Relaxed structures: TaS2

The amount of Gd in TaS2 was varied, by putting it in place of one Ta atom (site 2 of 2) in cells of 48 and 12 atoms. In each cell the atoms and the lattice relaxed.

TaS2 (P63/mmc), relaxed in rVV10 (our DFT code):
{"group": "P6_3/mmc", "cell": {"a": 3.384, "c": 23.931}, "sites": [["S", "4f", "1/3", "2/3", 0.0647], ["S", "4f", "1/3", "2/3", 0.6846], ["Ta", "2a", 0, 0, 0], ["Ta", "2b", 0, 0, 0.25]]}

TaS2 (P63/mmc), relaxed in LDA+U (VASP):
{"group": "P6_3/mmc", "cell": {"a": 3.289, "c": 22.921}, "sites": [["S", "4f", "1/3", "2/3", 0.0673], ["S", "4f", "1/3", "2/3", 0.6825], ["Ta", "2a", 0, 0, 0], ["Ta", "2b", 0, 0, 0.25]]}

Gd substituting for Ta (site 2 of 2) in TaS2 (P63/mmc), 6.25% Gd, spin-polarized, relaxed in rVV10 (our DFT code):
{"group": "P-6m2", "cell": {"a": 6.839, "c": 23.923}, "sites": [["Gd", "1a", 0, 0, 0], ["S", "2h", "1/3", "2/3", 0.0628], ["S", "2h", "1/3", "2/3", 0.3153], ["S", "2i", "2/3", "1/3", 0.1874], ["S", "2i", "2/3", "1/3", 0.4348], ["S", "6n", 0.1668, 0.3336, 0.4351], ["S", "6n", 0.1669, 0.3338, 0.1869], ["S", "6n", 0.333, 0.1665, 0.3153], ["S", "6n", 0.3545, 0.1773, 0.0687], ["Ta", "1b", 0, 0, 0.5], ["Ta", "2g", 0, 0, 0.251], ["Ta", "3j", 0.5109, 0.0217, 0], ["Ta", "3k", 0.5006, 0.0012, 0.5], ["Ta", "6n", 0.5, 0.0001, 0.2512]]}

Gd substituting for Ta (site 2 of 2) in TaS2 (P63/mmc), 6.25% Gd, spin-polarized, relaxed in HSE06+D3(BJ) (our DFT code):
{"group": "P-6m2", "cell": {"a": 6.658, "c": 22.912}, "sites": [["Gd", "1a", 0, 0, 0], ["S", "2h", "1/3", "2/3", 0.0644], ["S", "2h", "1/3", "2/3", 0.3173], ["S", "2i", "2/3", "1/3", 0.1851], ["S", "2i", "2/3", "1/3", 0.4339], ["S", "6n", 0.1664, 0.3328, 0.4328], ["S", "6n", 0.1669, 0.3339, 0.1846], ["S", "6n", 0.333, 0.1665, 0.3174], ["S", "6n", 0.3548, 0.1774, 0.0708], ["Ta", "1b", 0, 0, 0.5], ["Ta", "2g", 0, 0, 0.2508], ["Ta", "3j", 0.5111, 0.0222, 0], ["Ta", "3k", 0.0042, 0.5021, 0.5], ["Ta", "6n", 0.5001, 0.0001, 0.2511]]}

Gd substituting for Ta (site 2 of 2) in TaS2 (P63/mmc), 25% Gd, spin-polarized, relaxed in rVV10 (our DFT code):
12
Lattice="3.4756 0 0 -1.7378 3.0099 0 0 0 23.905" pbc="T T T"
S 0 2.007 1.438
S 1.738 1.003 4.166
Gd 0 0 5.976
S 1.738 1.003 7.787
S 0 2.007 10.515
Ta 0 0 12.02
S 1.738 1.003 13.533
S 0 2.007 16.391
Ta 0 0 17.929
S 0 2.007 19.466
S 1.738 1.003 22.324
Ta 0 0 23.837

Gd substituting for Ta (site 2 of 2) in TaS2 (P63/mmc), 25% Gd, spin-polarized, relaxed in HSE06+D3(BJ) (our DFT code):
12
Lattice="3.3778 0 0 -1.6889 2.9252 0 0 0 22.9341" pbc="T T T"
S 0 1.95 1.455
S 1.689 0.975 3.935
Gd 0 0 5.734
S 1.689 0.975 7.532
S 0 1.95 10.012
Ta 0 0 11.509
S 1.689 0.975 13.014
S 0 1.95 15.677
Ta 0 0 17.201
S 0 1.95 18.724
S 1.689 0.975 21.387
Ta 0 0 22.893
